Relaxed point defects in YTa3N6 (P21/m)

Each is one defect in a periodic cell, named by the atoms that it adds and removes. Nearby atoms may have rearranged, and its site needn't be the most stable one. Unless it was free, the lattice is the bulk crystal's, which may come from another functional.

One interstitial He atom (HeN24Ta12Y4), relaxed in r2SCAN with the lattice free:
41
Lattice="0.0033 -6.2774 0.0047 -8.6734 0.0046 -0.0343 11.3774 -9.4158 -8.4276" pbc="T T T"
Ta 8.629 -14.909 -8.351
Ta 8.607 -11.746 -8.355
N 10.016 -10.175 -8.153
N 10.01 -13.329 -8.14
N 6.535 -11.715 -7.563
N 6.55 -8.656 -7.57
He 7.731 -13.319 -6.978
Y 2.703 -11.712 -6.806
Y 2.712 -8.574 -6.804
N 4.598 -13.309 -6.441
N 4.584 -10.163 -6.439
N 0.25 -11.697 -6.285
N 0.238 -8.653 -6.241
Ta 5.771 -11.871 -5.68
Ta 5.796 -8.75 -5.703
Ta 0.174 -10.306 -4.993
N 2.284 -6.985 -4.971
N 2.296 -10.126 -4.949
Ta 0.209 -7.194 -4.92
N -1.873 -7.036 -4.756
N -1.891 -10.186 -4.721
N 4.625 -8.621 -3.778
N 4.623 -5.492 -3.787
Ta 2.569 -8.749 -3.501
N 0.456 -8.537 -3.475
Ta 2.531 -5.6 -3.49
N 0.457 -5.437 -3.491
Ta -3.081 -7.103 -2.763
Ta -3.148 -3.97 -2.761
N 2.574 -7.041 -2.192
N 2.587 -3.907 -2.209
N -1.916 -5.47 -2.048
N -1.913 -2.333 -2.048
Y -0.022 -3.875 -1.677
Y 0.021 -7.008 -1.647
N -3.847 -7.053 -0.929
N -3.866 -3.91 -0.909
N -7.325 -5.453 -0.359
N -7.328 -2.344 -0.365
Ta -5.926 -3.91 -0.134
Ta -5.87 -0.777 -0.139

C in place of one N atom (CN47Ta24Y8, charge -1), loosely relaxed in r2SCAN:
80
Lattice="-5.8451 0 -8.4467 8.5313 -6.3016 0.0018 -8.5313 -6.3016 -0.0018" pbc="T T T"
Ta -8.58 -8.636 -8.358
Ta -8.624 -5.494 -8.374
Ta -0.048 -5.494 -8.356
Ta -8.582 -2.344 -8.355
N -7.148 -10.249 -8.051
N -7.137 -7.112 -8.065
N -7.148 -3.934 -8.068
N 1.389 -7.097 -8.047
N -10.639 -5.514 -7.666
N -10.598 -8.663 -7.628
N -2.066 -8.668 -7.623
N -2.064 -5.515 -7.619
Y -5.737 -11.806 -6.788
Y -5.76 -8.665 -6.792
Y -5.787 -5.507 -6.796
Y -5.758 -2.366 -6.793
N -3.862 -10.225 -6.462
N -3.883 -7.078 -6.467
N -3.877 -3.931 -6.465
N -3.862 -0.783 -6.465
N -8.579 -8.667 -6.181
N -0.042 -8.634 -6.179
C -8.688 -5.502 -6.216
N -0.044 -5.501 -6.174
Ta -2.639 -8.676 -5.684
Ta -11.083 -5.526 -5.678
Ta -2.637 -5.528 -5.685
Ta -2.636 -2.372 -5.688
N -6.283 -10.21 -4.988
N -6.297 -7.064 -4.988
N 2.251 -7.057 -4.99
Ta -8.385 -7.002 -4.952
Ta -8.373 -3.906 -4.978
N -6.293 -3.907 -4.99
Ta 0.185 -7.031 -4.944
Ta 0.18 -3.868 -4.939
N -1.866 -10.206 -4.502
N -10.4 -7.11 -4.5
N -1.861 -7.079 -4.536
N -1.864 -3.937 -4.534
N -3.985 -8.663 -3.912
N -3.987 -5.522 -3.915
N 4.567 -5.521 -3.926
N -3.986 -2.374 -3.912
Ta 2.489 -8.754 -3.5
Ta -6.03 -8.743 -3.501
Ta -6.031 -5.6 -3.506
Ta 2.523 -5.596 -3.496
N -8.093 -5.536 -3.452
N 0.463 -5.544 -3.454
N 0.45 -8.664 -3.448
N 0.451 -2.428 -3.439
Ta -3.226 -10.226 -2.763
Ta -3.197 -7.072 -2.768
Ta 5.308 -7.08 -2.758
Ta -3.206 -3.924 -2.774
N -5.81 -7.107 -2.269
N 2.769 -7.109 -2.271
N -5.805 -3.964 -2.272
N 2.774 -3.96 -2.271
N -1.967 -11.827 -1.978
N -1.968 -8.676 -1.984
N -1.96 -5.526 -2.001
N -1.967 -2.374 -1.986
Y -0.091 -10.24 -1.668
Y -0.081 -7.096 -1.653
Y -0.088 -0.796 -1.658
Y -0.085 -3.947 -1.647
N -3.778 -7.096 -0.831
N 4.765 -7.09 -0.808
N -3.777 -3.931 -0.831
N 4.767 -3.94 -0.807
N 1.318 -8.649 -0.399
N -7.236 -5.507 -0.402
N 1.321 -5.508 -0.402
N 1.316 -2.367 -0.397
Ta 2.738 -10.259 -0.088
Ta -5.789 -7.114 -0.086
Ta 2.753 -7.11 -0.081
Ta 2.752 -3.965 -0.079

C in place of one N atom (CN47Ta24Y8, charge +1), loosely relaxed in r2SCAN:
80
Lattice="-5.8451 0 -8.4467 8.5313 -6.3016 0.0018 -8.5313 -6.3016 -0.0018" pbc="T T T"
Ta -8.62 -8.596 -8.377
Ta 0.002 -5.466 -8.362
Ta -8.59 -2.327 -8.369
N -7.109 -10.264 -8.069
N -7.093 -7.068 -8.118
N 1.414 -7.067 -8.077
N -7.12 -3.988 -8.055
N -10.59 -8.652 -7.617
N -2.018 -8.615 -7.569
N -2.046 -5.486 -7.609
N -10.16 -5.229 -7.254
Y -5.701 -11.798 -6.783
Y -5.814 -8.651 -6.8
Y -5.671 -5.514 -6.801
Y -5.817 -2.344 -6.776
N -3.911 -10.197 -6.475
N -3.883 -7.076 -6.468
N -3.896 -3.898 -6.48
N -3.812 -0.744 -6.464
C -9.205 -5.705 -6.375
N -8.459 -8.665 -6.267
N 0.106 -8.659 -6.213
N -0.034 -5.492 -6.187
Ta -2.725 -8.752 -5.693
Ta -2.601 -5.59 -5.653
Ta -2.696 -2.454 -5.711
Ta -11.211 -5.632 -5.489
N -6.284 -10.229 -4.977
Ta -8.466 -6.964 -4.998
N -6.346 -7.029 -5.037
Ta 0.195 -6.983 -4.998
N 2.265 -7.04 -4.988
N -6.302 -3.941 -5.018
Ta 0.187 -3.791 -4.979
Ta -8.348 -3.786 -4.875
N -1.837 -7.111 -4.558
N -1.856 -3.939 -4.572
N -1.869 -10.198 -4.522
N -1.873 -0.866 -4.378
N -4.001 -8.672 -3.868
N -3.968 -5.545 -3.914
N -3.998 -2.391 -3.919
N 4.551 -5.51 -3.835
Ta -6.061 -5.616 -3.565
Ta 2.545 -8.759 -3.472
Ta -6.035 -8.745 -3.501
N 0.456 -5.591 -3.455
Ta 2.474 -5.59 -3.497
N -8.104 -5.495 -3.483
N 0.422 -2.406 -3.495
N 0.45 -8.747 -3.448
Ta -3.194 -7.116 -2.779
Ta -3.237 -3.953 -2.795
Ta -3.132 -10.24 -2.749
Ta 5.315 -7.123 -2.735
N -5.885 -7.112 -2.296
N 2.732 -7.133 -2.259
N -5.777 -3.981 -2.289
N 2.626 -3.942 -2.239
N -1.94 -11.816 -1.976
N -1.939 -8.652 -1.986
N -1.919 -5.523 -2.043
N -1.959 -2.374 -1.962
Y -0.023 -7.121 -1.682
Y -0.037 -3.96 -1.703
Y -0.114 -0.803 -1.738
Y -0.027 -10.273 -1.636
N -3.767 -3.91 -0.867
N -3.762 -10.214 -0.835
N 4.782 -7.069 -0.794
N -3.822 -7.033 -0.832
N 1.408 -8.708 -0.4
N 1.355 -5.513 -0.397
N 1.325 -2.314 -0.397
N -7.047 -5.496 -0.337
Ta -5.864 -7.191 -0.124
Ta 2.794 -7.096 -0.072
Ta -2.549 -5.472 -0.097
Ta 2.783 -3.989 -0.096
Ta 2.778 -10.205 -0.045

C in place of one N atom (CN47Ta24Y8, charge +3), loosely relaxed in r2SCAN:
80
Lattice="-5.8451 0 -8.4467 8.5313 -6.3016 0.0018 -8.5313 -6.3016 -0.0018" pbc="T T T"
Ta -8.624 -8.626 -8.39
Ta -0.028 -5.504 -8.365
Ta -8.62 -2.371 -8.385
N -7.103 -7.088 -8.081
N -7.099 -3.949 -8.083
N -7.164 -10.244 -8.019
N 1.379 -7.092 -8.016
N -10.6 -8.671 -7.654
N -2.062 -8.647 -7.64
N -2.066 -5.509 -7.626
N -10.008 -5.492 -7.202
Y -5.661 -11.807 -6.775
Y -5.765 -8.665 -6.796
Y -5.667 -5.511 -6.794
Y -5.772 -2.371 -6.797
N -3.815 -10.249 -6.507
N -3.865 -7.102 -6.49
N -3.864 -3.907 -6.488
N -3.804 -0.75 -6.508
C -9.105 -5.531 -6.282
N -0.101 -8.721 -6.162
N -8.66 -8.608 -6.169
N -0.137 -5.512 -6.172
Ta -2.616 -8.687 -5.704
Ta -2.616 -2.39 -5.713
Ta -2.603 -5.54 -5.646
Ta -11.202 -5.554 -5.429
N -6.314 -10.22 -4.999
Ta 0.16 -7.062 -5.022
N 2.227 -7.063 -4.994
N -6.341 -7.043 -5.04
N -6.337 -3.935 -5.029
Ta 0.162 -3.925 -5.028
Ta -8.371 -7.155 -4.809
Ta -8.375 -3.836 -4.792
N -1.854 -7.097 -4.526
N -1.859 -3.934 -4.528
N -1.898 -10.188 -4.432
N -1.898 -0.854 -4.41
N -3.984 -5.523 -3.963
N -3.999 -2.378 -3.957
N -3.999 -8.658 -3.949
N 4.516 -5.518 -3.865
Ta -5.984 -8.714 -3.526
N 0.433 -8.72 -3.456
Ta 2.561 -8.716 -3.527
Ta -6.014 -5.557 -3.535
Ta 2.452 -5.572 -3.491
N -8.097 -5.521 -3.471
N 0.438 -5.528 -3.488
N 0.429 -2.321 -3.472
Ta -3.265 -10.215 -2.752
Ta -3.272 -7.089 -2.765
Ta -3.281 -3.928 -2.774
Ta 5.274 -7.109 -2.739
N -5.727 -7.101 -2.338
N 2.747 -7.122 -2.279
N -5.687 -3.951 -2.338
N 2.749 -3.93 -2.283
N -1.94 -5.521 -2.056
N -1.984 -11.824 -1.952
N -2.009 -8.648 -1.973
N -2.007 -2.381 -1.974
Y -0.059 -7.103 -1.71
Y -0.063 -3.931 -1.715
Y -0.182 -10.241 -1.629
Y -0.174 -0.78 -1.643
N 4.765 -7.088 -0.794
N -3.817 -7.027 -0.8
N -3.797 -3.981 -0.794
N 4.765 -3.936 -0.802
N 1.344 -8.724 -0.441
N -7.078 -5.503 -0.391
N 1.338 -5.508 -0.438
N 1.336 -2.306 -0.445
Ta 2.664 -10.148 -0.095
Ta -5.869 -7.195 -0.114
Ta 2.784 -7.056 -0.075
Ta -2.503 -5.498 -0.118
Ta 2.777 -3.987 -0.084

C in place of one N atom (CN47Ta24Y8, atomic moments summing to 0.7 μB), loosely relaxed in r2SCAN:
80
Lattice="-5.8451 0 -8.4467 8.5313 -6.3016 0.0018 -8.5313 -6.3016 -0.0018" pbc="T T T"
Ta -8.594 -8.646 -8.367
Ta -8.538 -5.503 -8.42
Ta -0.035 -5.503 -8.356
Ta -8.594 -2.352 -8.365
N -7.141 -10.257 -8.051
N -7.129 -7.083 -8.068
N -7.136 -3.963 -8.068
N 1.393 -7.099 -8.047
N -10.59 -8.667 -7.623
N -2.061 -8.67 -7.619
N -10.591 -5.519 -7.593
N -2.058 -5.517 -7.617
Y -5.726 -11.813 -6.778
Y -5.77 -8.672 -6.797
Y -5.734 -5.512 -6.801
Y -5.768 -2.365 -6.8
N -3.868 -10.227 -6.452
N -3.88 -7.082 -6.465
N -3.878 -3.931 -6.465
N -3.868 -0.792 -6.452
N -8.551 -8.675 -6.195
N -0.027 -8.649 -6.19
C -8.835 -5.512 -6.216
N -0.049 -5.512 -6.17
Ta -2.659 -8.685 -5.687
Ta -2.616 -5.536 -5.674
Ta -2.661 -2.381 -5.694
Ta -11.104 -5.532 -5.627
N -6.282 -10.218 -4.978
Ta 0.183 -7.066 -4.955
N 2.25 -7.062 -4.979
N -6.316 -7.05 -5.005
N -6.311 -3.924 -4.998
Ta 0.18 -3.903 -4.955
Ta -8.393 -7.061 -4.946
Ta -8.381 -3.902 -4.949
N -1.879 -10.203 -4.478
N -10.41 -7.128 -4.478
N -1.858 -7.089 -4.533
N -1.858 -3.936 -4.534
N -3.991 -8.664 -3.908
N -3.982 -5.524 -3.92
N 4.558 -5.524 -3.893
N -3.995 -2.383 -3.907
Ta -6.03 -8.754 -3.505
Ta 2.502 -8.755 -3.504
N 0.44 -8.671 -3.46
Ta -6.027 -5.602 -3.514
Ta 2.505 -5.605 -3.484
N -8.094 -5.527 -3.479
N 0.458 -5.536 -3.458
N 0.444 -2.4 -3.459
Ta -3.216 -10.227 -2.761
Ta -3.21 -7.083 -2.772
Ta 5.314 -7.083 -2.756
Ta -3.203 -3.927 -2.775
N -5.799 -7.107 -2.276
N 2.745 -7.126 -2.262
N -5.805 -3.967 -2.271
N 2.751 -3.955 -2.264
N -1.96 -11.833 -1.974
N -1.964 -8.673 -1.976
N -1.946 -5.528 -2.013
N -1.961 -2.382 -1.976
Y -0.083 -10.237 -1.657
Y -0.072 -7.095 -1.661
Y -0.07 -3.947 -1.66
Y -0.088 -0.797 -1.659
N -3.773 -7.094 -0.831
N 4.766 -7.094 -0.807
N -3.77 -3.943 -0.829
N 4.771 -3.942 -0.807
N 1.327 -8.671 -0.396
N -7.179 -5.517 -0.386
N 1.332 -5.512 -0.404
N 1.328 -2.357 -0.398
Ta 2.753 -10.248 -0.084
Ta -5.784 -7.121 -0.087
Ta 2.759 -7.108 -0.077
Ta 2.762 -3.967 -0.077

C in place of one N atom (CN47Ta24Y8, charge +2, atomic moments summing to 0.7 μB), loosely relaxed in r2SCAN:
80
Lattice="-5.8451 0 -8.4467 8.5313 -6.3016 0.0018 -8.5313 -6.3016 -0.0018" pbc="T T T"
Ta -8.629 -8.615 -8.381
Ta -0.017 -5.481 -8.356
Ta -8.614 -2.352 -8.371
N -7.107 -7.086 -8.104
N 1.391 -7.081 -8.051
N -7.118 -3.976 -8.058
N -7.129 -10.254 -8.045
N -10.609 -8.663 -7.643
N -2.046 -8.636 -7.599
N -2.059 -5.495 -7.616
N -10.063 -5.285 -7.203
Y -5.689 -11.809 -6.778
Y -5.786 -8.653 -6.796
Y -5.677 -5.523 -6.798
Y -5.805 -2.353 -6.783
N -3.88 -10.216 -6.495
N -3.876 -7.083 -6.482
N -3.887 -3.9 -6.488
N -3.785 -0.726 -6.486
C -9.131 -5.649 -6.309
N 0.006 -8.679 -6.187
N -8.577 -8.645 -6.223
N -0.077 -5.49 -6.177
Ta -2.673 -8.732 -5.688
Ta -2.649 -2.438 -5.711
Ta -2.607 -5.57 -5.649
Ta -11.195 -5.614 -5.458
N -6.302 -10.232 -4.99
N 2.246 -7.054 -4.994
N -6.35 -7.046 -5.032
Ta 0.177 -6.988 -4.996
N -6.329 -3.948 -5.028
Ta 0.165 -3.815 -4.983
Ta -8.427 -7.008 -4.916
Ta -8.364 -3.778 -4.833
N -1.885 -10.201 -4.48
N -1.856 -7.106 -4.543
N -1.864 -3.942 -4.544
N -1.895 -0.875 -4.379
N -4.005 -2.391 -3.952
N -4.007 -8.674 -3.912
N -3.985 -5.541 -3.948
N 4.537 -5.515 -3.865
Ta -6.034 -5.582 -3.552
Ta -6.032 -8.727 -3.519
Ta 2.554 -8.73 -3.498
N 0.447 -5.586 -3.457
Ta 2.464 -5.571 -3.499
N -8.106 -5.522 -3.478
N 0.419 -2.388 -3.488
N 0.441 -8.735 -3.436
Ta -3.212 -10.233 -2.752
Ta -3.252 -7.109 -2.769
Ta -3.274 -3.945 -2.784
Ta 5.276 -7.121 -2.734
N -5.796 -7.109 -2.32
N 2.77 -7.128 -2.276
N -5.729 -3.968 -2.326
N 2.684 -3.939 -2.262
N -1.972 -11.824 -1.965
N -1.989 -8.653 -1.981
N -1.949 -5.525 -2.044
N -1.998 -2.381 -1.966
Y -0.058 -7.119 -1.687
Y -0.062 -3.957 -1.708
Y -0.168 -0.808 -1.704
Y -0.113 -10.269 -1.634
N -3.768 -10.228 -0.819
N 4.772 -7.077 -0.782
N -3.824 -7.025 -0.801
N -3.795 -3.936 -0.839
N 1.38 -8.716 -0.429
N -7.058 -5.498 -0.365
N 1.343 -5.517 -0.421
N 1.316 -2.312 -0.426
Ta 2.713 -10.168 -0.064
Ta -5.88 -7.2 -0.13
Ta 2.787 -7.073 -0.07
Ta -2.542 -5.481 -0.103
Ta 2.778 -3.991 -0.091

One interstitial H atom (HN48Ta24Y8, charge +1), loosely relaxed in r2SCAN:
81
Lattice="-5.8451 0 -8.4467 8.5313 -6.3016 0.0018 -8.5313 -6.3016 -0.0018" pbc="T T T"
Ta -8.568 -8.635 -8.354
Ta -8.606 -5.49 -8.372
Ta -0.074 -5.492 -8.372
Ta -8.57 -2.344 -8.355
N -7.155 -10.254 -8.047
N -7.149 -7.108 -8.049
N 1.376 -7.089 -8.046
N -7.154 -3.933 -8.05
N -2.092 -5.51 -7.669
N -10.595 -8.651 -7.608
N -2.063 -8.672 -7.607
N -10.595 -5.51 -7.616
Y -5.762 -11.809 -6.84
Y -5.748 -8.666 -6.77
Y -5.794 -5.508 -6.785
Y -5.747 -2.358 -6.783
N -3.885 -10.234 -6.463
N -3.88 -7.069 -6.485
N -3.876 -3.936 -6.482
N -3.885 -0.768 -6.463
N -8.578 -8.654 -6.177
N -0.051 -8.642 -6.177
N -8.563 -5.496 -6.186
N -0.114 -5.497 -6.177
Ta -2.639 -8.689 -5.655
Ta -11.176 -5.528 -5.685
Ta -2.627 -5.524 -5.714
Ta -2.637 -2.366 -5.652
N -6.291 -10.235 -4.969
N -6.291 -7.051 -4.994
N 2.231 -7.051 -5.001
Ta -8.343 -7.017 -4.96
Ta -8.34 -3.86 -4.964
N -6.288 -3.907 -4.981
Ta 0.142 -7.01 -4.943
Ta 0.164 -3.869 -4.943
N -1.855 -10.234 -4.535
N -10.393 -7.083 -4.537
N -1.882 -7.086 -4.525
N -1.873 -3.928 -4.524
N -3.996 -8.69 -3.914
N -3.983 -5.518 -3.935
N 4.562 -5.515 -3.912
N -3.995 -2.357 -3.918
Ta 2.528 -5.6 -3.606
N 0.446 -8.694 -3.462
Ta 2.5 -8.727 -3.46
Ta -6.022 -5.592 -3.516
N 0.434 -5.55 -3.458
N -8.08 -5.549 -3.458
N 0.447 -2.391 -3.462
Ta -6.031 -8.768 -3.445
Ta -3.188 -10.233 -2.762
Ta -3.257 -7.073 -2.768
Ta 5.326 -7.076 -2.759
Ta -3.251 -3.938 -2.77
N -5.742 -7.111 -2.284
N 2.717 -7.066 -2.255
N -5.752 -3.958 -2.277
N 2.701 -3.993 -2.233
N -1.965 -11.825 -1.982
N -1.968 -8.668 -1.991
N -1.988 -5.524 -1.982
N -1.973 -2.373 -1.991
Y -0.087 -10.244 -1.663
Y -0.146 -7.128 -1.673
Y -0.154 -3.909 -1.672
Y -0.093 -0.795 -1.664
H 1.613 -5.499 -1.355
N -3.762 -10.218 -0.826
N -3.772 -7.092 -0.809
N 4.766 -7.106 -0.823
N -3.773 -3.931 -0.813
N 1.336 -8.682 -0.401
N -7.205 -5.509 -0.422
N 1.24 -5.507 -0.407
N 1.337 -2.328 -0.401
Ta 2.746 -10.275 -0.081
Ta 2.79 -7.177 -0.063
Ta -5.788 -7.084 -0.084
Ta 2.803 -3.875 -0.057

One interstitial H atom (HN48Ta24Y8, charge -1), loosely relaxed in r2SCAN:
81
Lattice="-5.8451 0 -8.4467 8.5313 -6.3016 0.0018 -8.5313 -6.3016 -0.0018" pbc="T T T"
Ta -0.05 -5.507 -8.367
Ta -8.561 -8.647 -8.344
Ta -8.576 -5.506 -8.345
Ta -8.556 -2.359 -8.34
N -7.166 -10.249 -8.128
N -7.155 -7.096 -8.13
N 1.367 -7.079 -8.124
N -7.157 -3.93 -8.131
N -2.054 -5.511 -7.612
N -2.04 -8.673 -7.539
N -10.563 -5.513 -7.529
N -2.042 -2.352 -7.538
Y -5.834 -8.669 -6.777
Y -5.855 -5.51 -6.773
Y 2.676 -5.512 -6.806
Y -5.83 -2.366 -6.782
N -3.966 -7.071 -6.464
N -3.962 -3.943 -6.463
N -3.986 -10.233 -6.437
N -3.993 -0.773 -6.439
N -8.324 -8.657 -6.266
N 0.206 -8.647 -6.261
N -8.295 -5.496 -6.277
N 0.142 -5.5 -6.257
Ta -2.786 -8.704 -5.654
Ta -11.36 -5.551 -5.687
Ta -2.739 -5.538 -5.735
Ta -2.784 -2.385 -5.644
Ta -8.318 -7.007 -4.978
Ta 0.179 -7.015 -4.969
Ta -8.325 -3.871 -4.979
Ta 0.197 -3.862 -4.975
N -6.271 -10.234 -4.927
N -6.261 -7.071 -4.94
N 2.259 -7.067 -4.94
N -6.257 -3.916 -4.927
N -1.85 -10.243 -4.654
N -10.384 -7.093 -4.66
N -1.873 -7.091 -4.645
N -1.868 -3.941 -4.65
N -3.992 -8.674 -3.812
N -3.987 -5.509 -3.821
N 4.547 -5.509 -3.795
N -3.994 -2.354 -3.817
N 0.419 -8.686 -3.513
Ta 2.472 -8.726 -3.46
Ta -6.044 -5.576 -3.49
Ta 2.496 -5.592 -3.537
N -8.108 -5.534 -3.521
N 0.405 -5.54 -3.513
N 0.42 -2.38 -3.515
Ta -6.058 -8.75 -3.445
Ta -3.027 -10.221 -2.752
Ta -3.142 -7.062 -2.764
Ta 5.479 -7.073 -2.753
Ta -3.111 -3.932 -2.751
N -5.994 -7.104 -2.199
N 2.475 -7.075 -2.168
N -6.017 -3.952 -2.188
N 2.46 -3.973 -2.162
N -1.863 -11.82 -2.016
N -1.878 -8.667 -2.017
N -1.902 -5.517 -2.017
N -1.879 -2.374 -2.018
Y 0.011 -10.246 -1.66
Y -8.529 -7.081 -1.667
Y -0.073 -7.125 -1.69
Y -0.066 -3.897 -1.682
H 1.587 -5.498 -1.299
N -3.799 -10.219 -0.901
N -3.798 -7.086 -0.875
N 4.733 -7.108 -0.899
N -3.803 -3.933 -0.877
N 1.329 -8.68 -0.326
N -7.206 -5.517 -0.342
N 1.267 -5.516 -0.332
N 1.328 -2.336 -0.328
Ta 2.732 -10.269 -0.087
Ta 2.773 -7.185 -0.073
Ta -5.803 -7.071 -0.091
Ta 2.784 -3.854 -0.07

One interstitial Na atom (N48NaTa24Y8, charge +1), loosely relaxed in r2SCAN:
81
Lattice="-5.8451 0 -8.4467 8.5313 -6.3016 0.0018 -8.5313 -6.3016 -0.0018" pbc="T T T"
Ta -8.49 -8.732 -8.426
Ta -0.11 -5.521 -8.39
Ta -8.479 -5.41 -8.417
Ta -8.651 -2.302 -8.386
N -7.164 -10.286 -8.138
N -7.163 -7.085 -8.126
N 1.329 -7.093 -8.091
N -7.161 -3.912 -8.121
N -2.088 -8.65 -7.584
N -2.074 -5.517 -7.588
N -10.585 -5.429 -7.525
N -2.088 -2.43 -7.544
Y -5.804 -8.646 -6.765
Na -9.583 -7.097 -6.78
Y 2.625 -5.505 -6.805
Y -5.89 -2.356 -6.806
Y -5.817 -5.518 -6.743
N -3.99 -10.207 -6.421
N -3.939 -7.073 -6.42
N -4.006 -3.953 -6.433
N -4.013 -0.764 -6.44
N -8.253 -8.666 -6.254
N 0.064 -8.649 -6.247
N -8.255 -5.524 -6.18
N 0.081 -5.481 -6.239
Ta -2.695 -8.673 -5.669
Ta -2.717 -5.58 -5.681
Ta -2.966 -11.796 -5.649
Ta -2.938 -2.474 -5.619
N 2.232 -7.054 -4.95
Ta -8.339 -3.86 -5.031
Ta 0.191 -3.812 -5.019
N -6.275 -10.215 -4.926
N -6.208 -7.049 -4.899
Ta 0.177 -6.977 -4.947
N -6.275 -3.883 -4.938
N -10.388 -7.075 -4.668
Ta -8.201 -6.964 -4.736
N -1.862 -3.907 -4.652
N -1.854 -10.252 -4.629
N -1.88 -7.089 -4.601
N -3.974 -8.689 -3.822
N -3.974 -5.497 -3.826
N 4.519 -5.518 -3.795
N -4.008 -2.362 -3.806
Ta -6.017 -8.793 -3.469
N 0.403 -8.693 -3.501
Ta 2.433 -8.745 -3.475
N 0.402 -5.559 -3.489
Ta 2.448 -5.621 -3.455
N 0.444 -2.358 -3.471
Ta -5.964 -5.57 -3.409
N -8.07 -5.548 -3.399
Ta -3.057 -10.221 -2.788
Ta -3.066 -3.903 -2.753
Ta -2.985 -0.76 -2.845
Ta -3.234 -7.079 -2.695
N -5.796 -7.113 -2.217
N 2.479 -7.105 -2.196
N 2.525 -3.968 -2.187
N -5.993 -3.932 -2.19
N -1.884 -11.832 -2.019
N -1.91 -8.673 -2.002
N -1.923 -5.515 -2.004
N -1.882 -2.371 -2.019
Y 0.009 -10.235 -1.664
Y -0.063 -7.093 -1.665
Y 0.007 -3.951 -1.668
Y -0.039 -0.788 -1.584
N 4.715 -7.095 -0.929
N 4.732 -3.963 -0.908
N -3.803 -3.916 -0.897
N -3.782 -7.097 -0.782
N -7.213 -5.535 -0.352
N 1.31 -2.327 -0.361
N 1.29 -8.656 -0.326
N 1.291 -5.51 -0.325
Ta 2.749 -10.268 -0.069
Ta -5.838 -7.124 -0.094
Ta 2.686 -7.111 -0.115
Ta 2.749 -3.968 -0.085

One interstitial Na atom (N48NaTa24Y8, charge -1), loosely relaxed in r2SCAN:
81
Lattice="-5.8451 0 -8.4467 8.5313 -6.3016 0.0018 -8.5313 -6.3016 -0.0018" pbc="T T T"
Ta -8.48 -8.756 -8.409
Ta -0.092 -5.547 -8.379
Ta -8.485 -5.408 -8.408
Ta -8.631 -2.318 -8.378
N -7.156 -10.266 -8.148
N -7.18 -7.089 -8.138
N 1.334 -7.088 -8.108
N -7.16 -3.92 -8.137
N -2.069 -8.659 -7.558
N -2.065 -5.522 -7.565
N -10.593 -5.428 -7.515
N -2.08 -2.437 -7.525
Y -5.825 -8.656 -6.761
Na -9.585 -7.096 -6.781
Y 2.626 -5.518 -6.799
Y -5.9 -2.36 -6.803
Y -5.831 -5.529 -6.748
N -4.022 -10.204 -6.416
N -3.966 -7.082 -6.415
N -4.027 -3.965 -6.424
N -4.032 -0.778 -6.437
N 0.155 -8.662 -6.269
N 0.153 -5.485 -6.259
N -8.241 -8.671 -6.25
N -8.244 -5.519 -6.215
Ta -2.974 -11.769 -5.66
Ta -2.743 -8.656 -5.677
Ta -2.745 -5.566 -5.68
Ta -2.967 -2.452 -5.643
Ta -8.335 -3.896 -5.024
Ta 0.192 -3.855 -5.012
N -6.27 -10.224 -4.906
N -6.211 -7.064 -4.897
N 2.249 -7.074 -4.926
Ta 0.186 -7.018 -4.942
N -6.27 -3.917 -4.91
N -1.859 -10.248 -4.658
N -10.395 -7.085 -4.67
Ta -8.184 -7.007 -4.737
N -1.867 -3.924 -4.67
N -1.87 -7.092 -4.635
N -3.977 -8.673 -3.788
N -3.977 -5.501 -3.797
N 4.521 -5.504 -3.779
N -4.006 -2.36 -3.783
Ta -6.016 -8.781 -3.455
N 0.402 -8.667 -3.522
Ta 2.441 -8.71 -3.487
Ta 2.449 -5.602 -3.472
N 0.405 -5.544 -3.508
N 0.441 -2.355 -3.481
N -8.088 -5.526 -3.443
Ta -5.978 -5.528 -3.424
Ta -2.962 -0.761 -2.867
Ta -3.023 -10.232 -2.769
Ta -3.002 -3.903 -2.753
Ta -3.204 -7.081 -2.686
N -5.914 -7.097 -2.201
N 2.443 -7.101 -2.172
N 2.475 -3.966 -2.163
N -6.066 -3.929 -2.17
N -1.855 -11.819 -2.011
N -1.886 -8.666 -2.006
N -1.891 -5.516 -2.005
N -1.848 -2.369 -2.014
Y 0.018 -10.229 -1.672
Y -0.041 -7.083 -1.664
Y 0.028 -3.941 -1.659
Y -8.551 -7.079 -1.601
N -3.81 -10.259 -0.926
N 4.723 -7.091 -0.941
N -3.821 -3.915 -0.934
N -3.799 -7.09 -0.806
N 1.299 -8.656 -0.306
N -7.222 -5.528 -0.329
N 1.295 -5.519 -0.305
N 1.305 -2.342 -0.337
Ta 2.728 -10.242 -0.093
Ta -5.857 -7.104 -0.107
Ta 2.694 -7.098 -0.123
Ta 2.741 -3.954 -0.088
